Relaxed structures: BeAl2Te3Se

In BeAl2Te3Se, a fraction x of the Al atoms was replaced by Ga. Every composition used one cell of 7 atoms with 2 of these sites, and the atoms and the lattice relaxed.

BeAl2Te3Se (P1), relaxed in HSE06 (our DFT code):
7
Lattice="-2.7595 5.7815 2.9099 2.8991 5.7551 -2.8413 -2.9874 -5.789 -2.9176" pbc="T T T"
Te -1.387 -1.526 -4.333
Al -0.081 2.933 -2.921
Al -2.969 -0.056 -2.811
Te -1.361 7.214 -1.56
Te -1.458 1.443 -1.272
Be -5.668 -0.056 -0.065
Se -1.446 4.381 1.511

BeAl2Te3Se (P1), relaxed in OFR2 (VASP):
7
Lattice="-2.7553 5.7422 2.893 2.8787 5.7132 -2.8347 -2.9607 -5.742 -2.8949" pbc="T T T"
Te -1.354 -1.523 -4.287
Al -0.082 2.916 -2.908
Al -2.954 -0.051 -2.795
Te -1.339 7.188 -1.571
Te -1.467 1.454 -1.245
Be -5.635 -0.049 -0.062
Se -1.468 4.327 1.478

BeAl2Te3Se (P1), relaxed in B3LYP+SOC (our DFT code):
7
Lattice="-2.7956 5.8901 2.9645 2.9531 5.8631 -2.8793 -3.0487 -5.9055 -2.9781" pbc="T T T"
Te -1.443 -1.551 -4.428
Al -0.077 2.984 -2.963
Al -3.019 -0.063 -2.868
Te -1.402 7.325 -1.554
Se -4.476 -1.415 -1.409
Te -1.468 1.446 -1.327
Be -5.768 -0.064 -0.071

BeAlGaTe3Se (P1), relaxed in PBEsol (our DFT code):
7
Lattice="-2.7452 5.7219 2.8797 2.8694 5.6941 -2.8224 -2.9465 -5.7224 -2.8771" pbc="T T T"
Te -1.319 -1.537 -4.251
Al -0.087 2.908 -2.897
Ga -2.93 -0.036 -2.785
Te -1.326 7.178 -1.594
Te -1.46 1.458 -1.203
Be -5.607 -0.059 -0.055
Se -1.499 4.3 1.462

BeAlGaTe3Se (P1), relaxed in r2SCAN (our DFT code):
7
Lattice="-2.7695 5.7932 2.9117 2.9032 5.7668 -2.8493 -2.9858 -5.7977 -2.9136" pbc="T T T"
Te -1.378 -1.54 -4.323
Al -0.087 2.945 -2.926
Ga -2.962 -0.039 -2.82
Te -1.365 7.243 -1.569
Te -1.458 1.455 -1.261
Be -5.672 -0.064 -0.062
Se -1.464 4.377 1.508

BeAlGaTe3Se (P1), relaxed in OFR2 (VASP):
7
Lattice="-2.7514 5.737 2.8864 2.8768 5.709 -2.8278 -2.9556 -5.738 -2.8852" pbc="T T T"
Te -1.343 -1.535 -4.263
Al -0.085 2.917 -2.9
Ga -2.938 -0.037 -2.794
Te -1.334 7.19 -1.576
Te -1.464 1.457 -1.229
Be -5.625 -0.058 -0.058
Se -1.479 4.315 1.47

BeAlGaTe3Se (P1), relaxed in B3LYP+SOC (our DFT code):
7
Lattice="-2.7972 5.8925 2.9679 2.9605 5.8686 -2.8834 -3.0542 -5.9107 -2.9796" pbc="T T T"
Te -1.428 -1.572 -4.433
Al -0.082 2.99 -2.964
Ga -3.008 -0.047 -2.884
Te -1.413 7.345 -1.573
Se -4.502 -1.434 -1.399
Te -1.462 1.458 -1.306
Be -5.772 -0.079 -0.069

BeGa2Te3Se (P1), relaxed in PBEsol (our DFT code):
7
Lattice="-2.7389 5.7284 2.8696 2.8588 5.6999 -2.8151 -2.9378 -5.7269 -2.8692" pbc="T T T"
Te -1.312 -1.528 -4.238
Ga -0.081 2.898 -2.882
Ga -2.929 -0.037 -2.775
Te -1.312 7.189 -1.602
Te -1.468 1.462 -1.189
Be -5.59 -0.054 -0.061
Se -1.508 4.305 1.448

BeGa2Te3Se (P1), relaxed in r2SCAN (our DFT code):
7
Lattice="-2.7663 5.7919 2.9033 2.8951 5.7655 -2.8454 -2.9796 -5.7941 -2.9073" pbc="T T T"
Te -1.371 -1.529 -4.312
Ga -0.081 2.932 -2.914
Ga -2.964 -0.039 -2.813
Te -1.353 7.245 -1.58
Te -1.467 1.458 -1.247
Be -5.66 -0.059 -0.068
Se -1.476 4.377 1.492

BeGa2Te3Se (P1), relaxed in OFR2 (VASP):
7
Lattice="-2.7467 5.7363 2.8758 2.8662 5.7081 -2.8226 -2.947 -5.7344 -2.8769" pbc="T T T"
Te -1.339 -1.525 -4.253
Ga -0.081 2.903 -2.89
Ga -2.937 -0.036 -2.784
Te -1.322 7.194 -1.584
Te -1.469 1.461 -1.217
Be -5.609 -0.053 -0.063
Se -1.489 4.314 1.455

BeGa2Te3Se (P1), relaxed in B3LYP+SOC (our DFT code):
7
Lattice="-2.7959 5.917 2.962 2.9544 5.8929 -2.8818 -3.0502 -5.9329 -2.9758" pbc="T T T"
Te -1.414 -1.562 -4.418
Ga -0.073 2.99 -2.952
Ga -3.014 -0.047 -2.879
Te -1.396 7.372 -1.592
Te -1.478 1.46 -1.289
Be -5.765 -0.075 -0.077
Se -1.468 4.505 1.558
